Relaxed surfaces of CY2Br2 (P-3m1)

Miller indices refer to the conventional cell with roughly a = 3.8 Å, c = 9.8 Å. A slab's termination, or an adsorbate's site, needn't be the most stable one. Unless it was free, the lattice is the bulk crystal's, which may come from another functional.

A (0001) slab (4 Br, 2 C and 4 Y atoms), relaxed in r2SCAN+rVV10:
10
Lattice="3.7544 0 0 -1.8772 3.2514 0 0 0 31.6282" pbc="T T F"
Br 0 2.168 7.706
Y 1.877 1.084 9.627
C 0 0 10.957
Y 0 2.168 12.287
Br 1.877 1.084 14.207
Br 0 2.168 17.421
Y 1.877 1.084 19.342
C 0 0 20.671
Y 0 2.168 22.002
Br 1.877 1.084 23.922

A (0001) slab (6 Br, 3 C and 6 Y atoms), relaxed in r2SCAN+rVV10 with the first 5 atoms held:
15
Lattice="3.7544 0 0 -1.8772 3.2514 0 0 0 41.4538" pbc="T T F"
Br 0 2.168 17.476
Y 1.877 1.084 19.395
C 0 0 20.727
Y 0 2.168 22.058
Br 1.877 1.084 23.978
Br 0 2.168 7.706
Y 1.877 1.084 9.627
C 0 0 10.957
Y 0 2.168 12.287
Br 1.877 1.084 14.207
Br 0 2.168 27.247
Y 1.877 1.084 29.167
C 0 0 30.497
Y 0 2.168 31.827
Br 1.877 1.084 33.748
